Relaxed structures from a DFT study of a Ge dangling bond (backed by three O) near the interface of GeO2 on Ge(001)

They can include metastable forms and reference structures, such as a clean host or a free molecule. Learned potentials proposed many of the starting structures, and made any amorphous part.

A periodic cell (Ge124H5O63, charge -1), relaxed in r2SCAN:
192
Lattice="11.3532 0 0 0 11.3532 0 0.4811 -0.3806 28.5721" pbc="T T T"
O 5.008 4.861 0.119
H 4.377 9.257 0.061
O 5.795 0.588 0.601
O 3.165 2.846 0.833
O 8.577 8.23 0.809
H 11.146 5.439 1.031
Ge 7.22 1.376 1.316
Ge 2.035 7.434 1.272
Ge 9.773 9.472 1.305
Ge 1.964 1.661 1.418
Ge 4.29 4.043 1.516
Ge 10.177 4.361 1.514
Ge 3.866 9.162 1.479
Ge 7.451 7.108 1.664
Ge 8.613 11.189 2.644
Ge 0.182 2.759 2.748
Ge 2.947 5.645 2.748
Ge 0.202 8.393 2.653
Ge 3.054 11.182 2.68
Ge 5.923 2.795 2.832
Ge 5.736 8.357 2.86
Ge 8.748 5.593 3.026
Ge 4.486 1.259 4.146
Ge 10.074 1.268 4.084
Ge 1.528 9.884 4.138
Ge 1.554 4.202 4.189
Ge 7.192 9.864 4.167
Ge 7.263 4.173 4.321
Ge 4.399 6.912 4.281
Ge 10.222 7.047 4.264
Ge 3.022 2.727 5.528
Ge 8.711 2.69 5.602
Ge 2.962 8.428 5.578
Ge 8.681 8.46 5.566
Ge 0.117 11.258 5.584
Ge 5.815 5.549 5.716
Ge 0.204 5.584 5.685
Ge 5.853 11.259 5.652
Ge 1.572 1.335 6.966
Ge 10.105 4.139 7.032
Ge 7.275 7.031 7.011
Ge 4.403 9.825 7.016
Ge 10.071 9.849 7.042
Ge 7.285 1.31 7.057
Ge 4.397 4.101 7.066
Ge 1.609 7.008 7.074
Ge 2.979 -0.09 8.396
Ge 0.184 2.733 8.441
Ge 8.671 5.583 8.411
Ge 0.145 8.413 8.449
Ge 5.842 8.421 8.442
Ge 8.679 -0.1 8.493
Ge 5.848 2.712 8.465
Ge 3.011 5.566 8.483
Ge 4.392 1.299 9.85
Ge 7.264 4.178 9.84
Ge 1.59 9.837 9.832
Ge 10.127 1.321 9.883
Ge 1.578 4.142 9.895
Ge 4.452 6.989 9.882
Ge 10.073 6.981 9.863
Ge 7.24 9.832 9.898
Ge 8.703 2.79 11.247
Ge 0.198 -0.125 11.277
Ge 5.773 -0.115 11.287
Ge 3.016 2.72 11.306
Ge 5.851 5.551 11.298
Ge 11.491 5.567 11.284
Ge 3.018 8.438 11.261
Ge 8.662 8.394 11.301
Ge 7.2 1.396 12.576
Ge 1.585 7.01 12.639
Ge 1.624 1.258 12.723
Ge 4.423 4.154 12.738
Ge 10.1 4.16 12.747
Ge 7.235 6.971 12.731
Ge 10.131 9.811 12.683
Ge 4.38 9.834 12.774
Ge 8.626 -0.034 13.886
Ge 5.851 2.723 14.148
Ge 11.563 2.683 14.089
Ge 2.962 5.602 14.084
Ge 11.585 8.389 14.131
Ge 8.679 5.602 14.167
Ge 5.778 8.366 14.153
Ge 2.989 -0.116 14.28
Ge 7.319 9.857 15.31
Ge 10.06 1.24 15.379
Ge 1.628 4.114 15.493
Ge 7.261 4.163 15.572
Ge 4.263 7.016 15.622
Ge 10.185 6.961 15.568
Ge 4.524 1.262 15.659
Ge 1.554 9.778 15.737
Ge 9.165 8.937 16.577
Ge 10.882 10.761 16.741
Ge 8.944 2.875 16.795
Ge 3.33 3.029 16.925
Ge 11.36 5.262 16.899
Ge 5.634 5.454 16.88
Ge 6.034 11.122 16.899
O 10.104 4.089 17.311
Ge 2.952 8.405 17.292
O 4.485 4.251 17.524
H 6.923 0.621 17.803
H 0.59 5.633 18.242
O 6.375 6.451 18.154
O 8.394 8.806 18.178
O 8.459 2.152 18.339
O 10.777 0.154 18.355
O 2.5 2.462 18.379
Ge 4.715 9.718 18.39
O 2.086 7.461 18.591
O 3.958 11.077 19.229
O 10.684 7.508 19.336
O 6.759 3.917 19.554
O 5.526 8.741 19.637
Ge 6.352 7.202 19.743
Ge 9.19 8.387 19.679
O 1.08 9.77 19.711
Ge 8.254 3.016 19.843
Ge 0.955 8.031 19.824
Ge 11.035 10.815 19.938
Ge 2.592 2.926 20.068
O 9.652 3.993 20.175
O 3.859 4.103 20.278
O 7.96 7.424 20.44
O 1.123 3.757 20.461
O 9.676 9.846 20.514
Ge 5.51 4.385 20.715
Ge 3.975 0.214 20.901
O 5.598 6.121 20.902
O 11.392 0.78 20.972
O 2.814 1.502 21.041
O 8.043 1.907 21.169
O 5.594 0.755 21.259
Ge 10.965 3.877 21.33
O 1.268 7.593 21.482
O 3.552 10.181 21.853
Ge 6.574 1.906 22.133
O 10.915 5.441 22.06
O 5.905 3.535 22.188
O 10.679 2.767 22.626
O 5.719 8.389 22.581
Ge 11.115 1.064 22.7
Ge 0.445 6.731 22.787
Ge 4.463 9.494 23.174
O 9.96 -0.016 23.313
O 1.26 0.959 23.623
O 3.397 2.781 23.582
O 10.473 7.574 23.602
O 7.742 6.443 23.74
O 6.947 1.528 23.763
Ge 6.147 7.182 23.804
O 1.733 6.251 23.877
H 3.95 3.44 24.018
O 4.703 6.141 23.979
O 3.25 8.626 24.088
O 5.053 10.84 24.103
Ge 3.212 6.942 24.546
Ge 2.077 2.178 24.555
Ge 9.282 6.771 24.633
Ge 6.613 0.062 24.667
O 7.938 10.325 24.735
O 1.03 3.539 24.882
O 10.107 5.295 25.116
Ge 9.544 -0.042 25.151
O 6.019 8.241 25.204
O 10.511 9.768 25.518
O 2.778 1.438 25.979
Ge 11.278 4.31 25.972
O 8.759 7.629 26.08
O 6.314 0.71 26.285
O 3.097 6.732 26.282
Ge 7.12 8.073 26.537
O 1.762 10.056 26.597
O 10.402 3.027 26.789
Ge 11.497 9.413 26.853
O 11.768 7.68 26.956
Ge 2.632 0.114 27.088
O 0.922 5.07 27.214
O 6.413 6.66 27.308
Ge 1.74 6.625 27.413
O 8.117 4.366 27.643
O 6.885 9.48 27.55
O 4.176 10.809 27.592
Ge 5.921 10.973 27.565
Ge 9.359 3.232 28.182
Ge 6.958 5.436 28.429
O 10.831 9.898 28.425
O 1.747 0.709 28.487
O 8.606 1.671 28.528

A periodic cell (Ge124H5O63, charge +1), relaxed in r2SCAN:
192
Lattice="11.3532 0 0 0 11.3532 0 0.4811 -0.3806 28.5721" pbc="T T T"
H 4.369 9.251 0.048
O 5.014 4.825 0.103
O 5.792 0.551 0.602
O 3.167 2.821 0.826
O 8.58 8.224 0.792
H 11.149 5.413 1.011
Ge 7.217 1.36 1.301
Ge 2.027 7.42 1.262
Ge 9.765 9.465 1.309
Ge 1.967 1.644 1.426
Ge 4.288 4.024 1.503
Ge 10.178 4.34 1.498
Ge 3.865 9.15 1.468
Ge 7.453 7.098 1.643
Ge 0.177 2.744 2.747
Ge 2.943 5.631 2.742
Ge 0.202 8.382 2.654
Ge 3.058 11.165 2.687
Ge 8.609 11.186 2.651
Ge 5.923 2.781 2.829
Ge 5.737 8.345 2.849
Ge 8.748 5.577 3.008
Ge 4.492 1.245 4.14
Ge 10.076 1.256 4.083
Ge 1.529 9.872 4.136
Ge 1.553 4.189 4.179
Ge 10.218 7.031 4.25
Ge 7.188 9.852 4.158
Ge 7.266 4.162 4.309
Ge 4.401 6.9 4.269
Ge 3.025 2.717 5.53
Ge 8.714 2.682 5.604
Ge 2.964 8.416 5.579
Ge 8.68 8.446 5.565
Ge 0.12 11.247 5.587
Ge 5.817 5.538 5.711
Ge 0.206 5.577 5.684
Ge 5.855 11.246 5.657
Ge 1.574 1.325 6.962
Ge 10.109 4.132 7.026
Ge 7.275 7.019 7.006
Ge 4.404 9.814 7.012
Ge 10.07 9.838 7.034
Ge 7.287 1.301 7.052
Ge 4.399 4.095 7.06
Ge 1.61 6.999 7.069
Ge 2.981 -0.097 8.402
Ge 0.187 2.725 8.446
Ge 8.676 5.577 8.416
Ge 5.845 8.412 8.447
Ge 8.682 -0.109 8.498
Ge 5.85 2.706 8.47
Ge 3.013 5.557 8.488
Ge 0.147 8.408 8.454
Ge 4.394 1.294 9.849
Ge 7.266 4.174 9.838
Ge 1.59 9.833 9.832
Ge 10.128 1.315 9.881
Ge 1.581 4.135 9.894
Ge 4.451 6.986 9.881
Ge 10.077 6.978 9.862
Ge 7.241 9.826 9.895
Ge 0.199 -0.128 11.288
Ge 5.777 -0.118 11.295
Ge 3.018 2.714 11.318
Ge 8.704 2.785 11.256
Ge 5.854 5.551 11.305
Ge 11.498 5.566 11.293
Ge 3.02 8.436 11.271
Ge 8.666 8.391 11.31
Ge 7.205 1.39 12.58
Ge 1.59 7.008 12.644
Ge 1.627 1.252 12.728
Ge 4.428 4.152 12.74
Ge 10.104 4.159 12.746
Ge 7.237 6.973 12.733
Ge 10.136 9.804 12.688
Ge 4.383 9.834 12.775
Ge 8.629 -0.039 13.901
Ge 11.569 2.686 14.101
Ge 2.971 5.603 14.1
Ge 11.589 8.383 14.146
Ge 5.857 2.722 14.161
Ge 8.683 5.603 14.177
Ge 5.782 8.367 14.165
Ge 2.993 -0.117 14.294
Ge 7.314 9.861 15.325
Ge 10.063 1.245 15.38
Ge 1.627 4.123 15.499
Ge 7.262 4.17 15.577
Ge 4.268 7.026 15.63
Ge 10.18 6.965 15.579
Ge 4.526 1.266 15.663
Ge 1.558 9.777 15.744
Ge 9.163 8.946 16.595
Ge 10.885 10.77 16.747
Ge 8.946 2.878 16.806
Ge 6.034 -0.22 16.916
Ge 3.333 3.039 16.934
Ge 11.359 5.266 16.916
Ge 5.642 5.466 16.903
O 10.117 4.079 17.321
Ge 2.957 8.408 17.31
O 4.489 4.261 17.531
H 6.928 0.632 17.812
O 6.377 6.459 18.182
O 8.406 8.829 18.202
O 8.454 2.159 18.35
H 0.592 5.631 18.259
O 10.782 0.165 18.363
O 2.514 2.47 18.392
Ge 4.715 9.733 18.411
O 2.096 7.445 18.598
O 3.962 -0.256 19.251
O 10.689 7.509 19.344
O 6.739 3.92 19.563
Ge 9.203 8.397 19.698
O 5.526 8.758 19.658
O 1.104 9.764 19.685
Ge 8.241 3.031 19.846
Ge 6.361 7.225 19.764
Ge 0.965 8.026 19.822
Ge 11.063 10.805 19.929
Ge 2.599 2.963 20.07
O 9.632 4.019 20.175
O 3.846 4.16 20.29
O 1.117 3.781 20.451
O 7.966 7.451 20.466
O 9.715 9.847 20.544
Ge 5.502 4.414 20.726
Ge 3.965 0.238 20.918
O 5.622 6.144 20.937
O 11.458 0.759 20.973
O 2.833 1.551 21.064
O 8.037 1.928 21.181
O 5.59 0.728 21.328
Ge 10.959 3.921 21.308
O 1.26 7.623 21.494
O 3.506 10.222 21.886
Ge 6.563 1.93 22.131
O 10.889 5.47 22.063
O 5.881 3.547 22.197
O 10.704 2.791 22.605
O 5.694 8.42 22.584
Ge 11.208 1.124 22.666
Ge 0.434 6.752 22.787
Ge 4.424 9.503 23.18
O 9.993 0.053 23.267
O 3.415 2.803 23.588
O 10.463 7.583 23.629
O 1.27 0.969 23.684
O 7.718 6.436 23.71
O 6.96 1.546 23.767
Ge 6.126 7.187 23.781
O 1.712 6.253 23.878
H 3.938 3.511 23.983
O 4.685 6.148 23.969
O 3.228 8.63 24.108
O 5.012 10.838 24.146
Ge 3.193 6.939 24.545
Ge 2.109 2.215 24.58
Ge 9.253 6.737 24.609
Ge 6.542 0.116 24.667
O 7.905 10.367 24.676
O 1.029 3.551 24.881
Ge 9.511 -0.207 24.965
O 10.058 5.252 25.086
O 6.038 8.25 25.185
O 10.49 9.801 25.56
O 2.818 1.487 26.004
Ge 11.244 4.297 25.955
O 8.753 7.639 26.042
O 6.372 0.693 26.313
O 3.08 6.704 26.279
Ge 7.108 8.027 26.533
O 1.727 10.144 26.505
O 10.379 2.982 26.748
O 11.784 7.715 26.918
Ge 11.531 9.439 26.892
Ge 2.658 0.138 27.079
O 0.844 5.09 27.207
O 6.402 6.613 27.278
Ge 1.721 6.614 27.406
O 6.912 9.457 27.524
O 4.187 10.765 27.526
O 8.124 4.342 27.63
Ge 5.929 10.932 27.57
Ge 9.359 3.202 28.167
Ge 6.959 5.405 28.417
O 10.822 9.916 28.427
O 1.766 0.667 28.493
O 8.599 1.637 28.497

A periodic cell (Ge124H5O63, net moment 1 μB), relaxed in r2SCAN:
192
Lattice="11.3532 0 0 0 11.3532 0 0.4811 -0.3806 28.5721" pbc="T T T"
H 4.185 9.444 0.035
O 10.548 10.272 0.019
O 5.074 4.699 0.143
O 5.748 0.741 0.526
O 8.593 8.252 0.827
O 3.134 2.835 0.86
H 11.165 5.485 1.051
Ge 7.189 1.465 1.293
Ge 1.978 7.495 1.273
Ge 9.765 9.486 1.401
Ge 1.938 1.662 1.469
Ge 10.18 4.406 1.496
Ge 3.813 9.222 1.48
Ge 4.258 4.021 1.558
Ge 7.453 7.143 1.693
Ge 8.571 11.247 2.63
Ge 0.151 2.784 2.748
Ge 2.919 5.677 2.72
Ge 0.18 8.406 2.727
Ge 3.024 11.203 2.74
Ge 5.714 8.406 2.83
Ge 5.895 2.805 2.88
Ge 8.746 5.609 3.032
Ge 10.055 1.291 4.083
Ge 4.481 1.259 4.186
Ge 1.546 4.223 4.18
Ge 1.517 9.898 4.184
Ge 7.176 9.896 4.159
Ge 7.261 4.191 4.329
Ge 4.387 6.944 4.25
Ge 10.214 7.039 4.303
Ge 3.018 2.75 5.53
Ge 0.102 -0.067 5.594
Ge 8.711 2.711 5.607
Ge 2.97 8.442 5.586
Ge 8.673 8.482 5.562
Ge 0.214 5.586 5.705
Ge 5.809 5.582 5.697
Ge 5.857 11.266 5.676
Ge 1.576 1.352 6.967
Ge 10.114 4.142 7.04
Ge 7.276 7.047 7.005
Ge 4.414 9.827 7.027
Ge 10.071 9.864 7.042
Ge 7.298 1.325 7.06
Ge 4.405 4.127 7.055
Ge 1.625 7.02 7.074
Ge 2.993 -0.077 8.389
Ge 0.196 2.741 8.445
Ge 8.683 5.598 8.401
Ge 0.163 8.428 8.438
Ge 5.858 8.429 8.447
Ge 8.694 -0.083 8.494
Ge 5.864 2.736 8.451
Ge 3.031 5.584 8.481
Ge 4.421 1.311 9.83
Ge 7.287 4.188 9.834
Ge 10.102 6.988 9.844
Ge 1.611 9.848 9.826
Ge 10.149 1.327 9.886
Ge 1.599 4.157 9.877
Ge 4.48 6.994 9.885
Ge 7.265 9.84 9.886
Ge 8.732 2.803 11.243
Ge 3.047 8.448 11.249
Ge 0.226 -0.117 11.274
Ge 5.813 -0.099 11.266
Ge 3.045 2.738 11.268
Ge 5.887 5.559 11.299
Ge 11.517 5.572 11.271
Ge 8.702 8.405 11.274
Ge 7.247 1.395 12.571
Ge 1.619 7.008 12.618
Ge 1.663 1.29 12.684
Ge 4.451 4.145 12.715
Ge 10.137 4.166 12.745
Ge 7.306 6.976 12.706
Ge 4.427 9.849 12.742
Ge 10.161 9.809 12.67
Ge 8.68 -0.029 13.889
Ge 0.259 2.69 14.081
Ge 5.88 2.716 14.124
Ge 2.998 5.594 14.057
Ge 0.264 8.383 14.104
Ge 5.861 8.385 14.095
Ge 3.043 -0.069 14.216
Ge 8.735 5.614 14.174
Ge 7.368 9.868 15.31
Ge 10.133 1.231 15.385
Ge 1.672 4.119 15.494
Ge 7.287 4.156 15.533
Ge 4.374 7.01 15.515
Ge 10.255 6.962 15.593
Ge 1.613 9.828 15.616
Ge 4.569 1.258 15.65
Ge 9.218 8.943 16.569
Ge 8.97 2.866 16.738
Ge 10.969 10.738 16.744
Ge 3.376 3.026 16.913
Ge 11.406 5.237 16.93
Ge 5.675 5.443 16.853
Ge 6.058 11.098 16.913
Ge 3.039 8.424 17.043
O 10.071 4.124 17.264
O 4.508 4.271 17.517
H 6.933 0.597 17.829
O 1.957 7.358 18.026
O 6.44 6.401 18.146
O 8.445 8.835 18.177
O 8.542 2.123 18.293
H 0.597 5.405 18.331
O 10.997 0.011 18.42
O 2.574 2.431 18.379
Ge 4.724 9.649 18.364
O 10.686 7.369 19.218
O 3.928 10.973 19.235
O 6.761 3.832 19.517
Ge 1.05 7.734 19.481
Ge 9.246 8.304 19.634
O 5.495 8.65 19.629
Ge 6.384 7.144 19.732
Ge 8.288 2.978 19.785
O 1.228 9.453 19.761
Ge 11.241 10.573 19.953
Ge 2.639 2.894 20.064
O 9.63 3.997 20.231
O 3.858 4.12 20.3
O 7.993 7.395 20.421
O 1.095 3.575 20.464
O 9.831 9.687 20.54
Ge 5.535 4.32 20.696
O 1.692 6.807 20.809
Ge 4.009 0.139 20.888
O 5.687 6.049 20.921
O 8.077 1.795 21.048
O 0.355 0.457 21.056
O 2.957 1.505 21.064
O 5.661 0.548 21.293
Ge 10.964 3.797 21.352
O 3.513 10.178 21.914
Ge 6.638 1.785 22.037
O 5.915 3.385 22.133
O 11.031 5.308 22.207
Ge 0.832 6.627 22.386
O 10.605 2.533 22.516
O 5.717 8.382 22.64
Ge 11.243 0.916 22.676
O 10.103 -0.292 23.19
Ge 4.446 9.483 23.206
O 7.151 1.368 23.637
O 3.287 2.854 23.561
O 1.978 6.073 23.624
O 1.222 0.948 23.798
H 3.738 3.648 23.875
O 7.681 6.418 23.873
Ge 6.113 7.185 23.875
O 4.744 6.085 24.037
O 9.92 8.227 23.961
O 3.236 8.585 24.095
O 5.085 10.814 24.146
Ge 9.603 9.915 24.39
Ge 3.235 6.887 24.527
O 7.861 10.044 24.465
Ge 6.691 -0.012 24.58
Ge 1.998 2.303 24.593
O 0.901 3.643 24.811
Ge 9.104 6.909 24.825
O 10.188 5.574 25.018
O 5.922 8.223 25.294
Ge 11.188 4.442 25.921
O 10.292 10.26 25.947
O 2.695 1.684 26.071
O 6.629 0.597 26.215
O 3.01 6.691 26.247
O 8.562 7.61 26.345
O 1.694 10.277 26.448
O 10.272 3.15 26.675
Ge 6.893 8.022 26.718
O 11.774 7.846 26.752
Ge 11.533 9.567 26.955
Ge 2.628 0.261 27.062
O 0.771 5.2 27.2
O 4.21 10.928 27.347
Ge 1.655 6.725 27.384
Ge 5.94 -0.314 27.524
O 6.151 6.654 27.492
O 8.121 4.517 27.61
O 6.779 9.488 27.643
Ge 9.332 3.344 28.152
O 1.769 0.669 28.526
O 8.57 1.789 28.509
Ge 6.906 5.429 28.509

A periodic cell (Ge124H5O63, charge +1), relaxed in r2SCAN:
192
Lattice="11.3532 0 0 0 11.3532 0 0.4811 -0.3806 28.5721" pbc="T T T"
O 1.494 0.762 0.013
H 4.04 9.581 0.039
O 5.057 4.68 0.095
O 5.809 0.634 0.374
O 8.595 8.215 0.748
O 3.123 2.804 0.823
H 11.166 5.458 1.041
Ge 7.191 1.377 1.24
Ge 1.994 7.474 1.317
Ge 9.746 9.473 1.327
Ge 1.981 1.606 1.485
Ge 4.254 3.991 1.519
Ge 10.191 4.379 1.507
Ge 3.782 9.253 1.496
Ge 7.429 7.125 1.605
Ge 8.557 11.199 2.621
Ge 0.153 2.739 2.728
Ge 2.925 5.637 2.724
Ge 0.153 8.404 2.695
Ge 5.883 2.747 2.825
Ge 5.701 8.387 2.784
Ge 3.012 11.189 2.829
Ge 8.703 5.593 2.989
Ge 10.032 1.269 4.072
Ge 4.481 1.256 4.218
Ge 1.53 4.191 4.172
Ge 4.373 6.936 4.238
Ge 1.467 9.875 4.207
Ge 7.152 9.863 4.15
Ge 7.227 4.161 4.29
Ge 10.17 7.031 4.269
Ge 2.996 2.741 5.548
Ge 8.679 2.697 5.594
Ge 2.937 8.419 5.591
Ge 8.639 8.461 5.564
Ge 11.409 11.273 5.61
Ge 0.175 5.574 5.676
Ge 5.784 5.56 5.681
Ge 5.846 11.242 5.685
Ge 1.533 1.345 6.976
Ge 10.074 4.141 7.033
Ge 7.235 7.033 7.008
Ge 4.373 9.821 7.032
Ge 7.269 1.319 7.068
Ge 4.37 4.129 7.066
Ge 1.575 7.002 7.075
Ge 10.02 9.854 7.054
Ge 2.947 -0.081 8.401
Ge 8.641 5.593 8.409
Ge 11.468 8.421 8.447
Ge 8.648 -0.088 8.515
Ge 0.149 2.743 8.454
Ge 5.822 2.729 8.461
Ge 2.98 5.576 8.495
Ge 5.81 8.42 8.456
Ge 4.364 1.315 9.848
Ge 7.234 4.194 9.846
Ge 1.557 9.847 9.838
Ge 10.095 1.335 9.903
Ge 1.548 4.152 9.905
Ge 4.417 6.999 9.901
Ge 10.044 6.993 9.864
Ge 7.204 9.845 9.909
Ge 5.739 -0.096 11.295
Ge 11.528 -0.108 11.287
Ge 2.995 2.735 11.312
Ge 8.665 2.81 11.263
Ge 5.819 5.56 11.312
Ge 11.465 5.585 11.29
Ge 8.632 8.409 11.304
Ge 2.986 8.456 11.275
Ge 7.147 1.428 12.594
Ge 1.61 1.274 12.729
Ge 1.561 7.021 12.654
Ge 7.204 6.99 12.736
Ge 10.097 9.832 12.682
Ge 4.392 4.166 12.762
Ge 10.071 4.185 12.755
Ge 4.349 9.857 12.79
Ge 8.593 0 13.874
Ge 11.557 2.715 14.081
Ge 2.943 5.62 14.114
Ge 11.551 8.407 14.126
Ge 5.799 2.74 14.201
Ge 8.642 5.625 14.176
Ge 5.751 8.386 14.163
Ge 2.971 -0.086 14.306
Ge 10.044 1.278 15.346
Ge 7.282 9.9 15.301
Ge 1.6 4.137 15.522
Ge 7.225 4.196 15.599
Ge 10.149 6.994 15.566
Ge 4.469 1.287 15.745
Ge 4.258 7.029 15.657
Ge 1.528 9.79 15.726
Ge 9.131 8.98 16.552
Ge 10.862 10.796 16.697
Ge 8.951 2.922 16.765
Ge 6.021 -0.217 16.937
Ge 11.328 5.308 16.899
Ge 3.269 3.082 17.029
Ge 5.616 5.474 16.96
Ge 2.93 8.428 17.291
O 10.064 4.153 17.353
O 4.467 4.272 17.608
H 6.913 0.62 17.853
H 0.565 5.688 18.24
O 8.33 8.86 18.154
O 10.817 0.232 18.308
O 8.53 2.174 18.322
O 6.347 6.398 18.303
Ge 4.7 9.71 18.417
O 2.389 2.686 18.537
O 2.068 7.485 18.627
O 10.628 7.575 19.341
O 3.945 11.089 19.259
O 6.854 3.898 19.642
Ge 9.141 8.49 19.642
O 5.422 8.7 19.713
O 1.082 9.821 19.735
Ge 8.37 3.01 19.828
Ge 0.903 8.09 19.782
Ge 6.338 7.212 19.852
Ge 11.052 10.894 19.876
Ge 2.644 3.045 20.225
O 9.755 3.989 20.276
O 3.974 4.152 20.446
O 7.95 7.566 20.503
O 9.671 9.954 20.461
Ge 5.649 4.346 20.846
Ge 4.021 0.255 20.908
O 11.488 0.871 20.902
O 1.252 3.873 20.912
O 2.911 1.574 21.126
O 8.185 1.809 21.078
O 5.789 6.077 21.107
O 5.679 0.676 21.276
Ge 10.969 3.894 21.522
O 1.133 7.681 21.496
O 3.524 10.277 21.919
Ge 6.756 1.783 22.083
O 6.077 3.399 22.272
O 10.77 5.485 22.295
O 5.661 8.342 22.532
Ge 11.327 1.025 22.638
O 10.629 2.644 22.721
Ge 11.728 6.828 22.796
O 10.517 10.851 22.994
Ge 4.476 9.508 23.144
O 7.382 1.216 23.602
O 1.342 1.004 23.708
O 3.481 2.819 23.695
O 7.642 6.336 23.718
Ge 6.044 7.122 23.74
O 10.252 7.868 23.687
O 4.566 6.146 23.968
O 1.56 6.488 24.009
O 8.126 9.804 24.021
O 5.306 10.767 24.019
H 3.97 3.554 24.087
O 3.265 8.711 24.126
Ge 9.866 9.728 24.128
Ge 6.963 -0.256 24.425
Ge 2.104 2.295 24.622
Ge 3.15 7.038 24.603
Ge 9.091 6.69 24.675
O 1.04 3.677 24.797
O 10.157 5.386 25.013
O 6.019 8.2 25.149
O 10.409 10.013 25.726
Ge 11.277 4.356 25.945
O 7.047 0.151 26.114
O 8.661 7.646 26.066
O 2.606 1.644 26.158
O 3.077 6.771 26.32
O 1.744 10.199 26.416
Ge 6.967 7.886 26.573
O 10.39 3.051 26.694
O 11.801 7.772 26.825
Ge 11.582 9.496 26.929
Ge 2.734 0.149 27.038
O 4.377 10.895 26.998
O 6.323 6.392 27.148
O 0.845 5.155 27.198
Ge 6.075 10.841 27.405
Ge 1.706 6.685 27.455
O 8.171 4.368 27.601
O 6.741 9.215 27.661
Ge 9.408 3.24 28.163
Ge 6.942 5.334 28.419
O 8.655 1.68 28.5
O 10.887 9.928 28.463
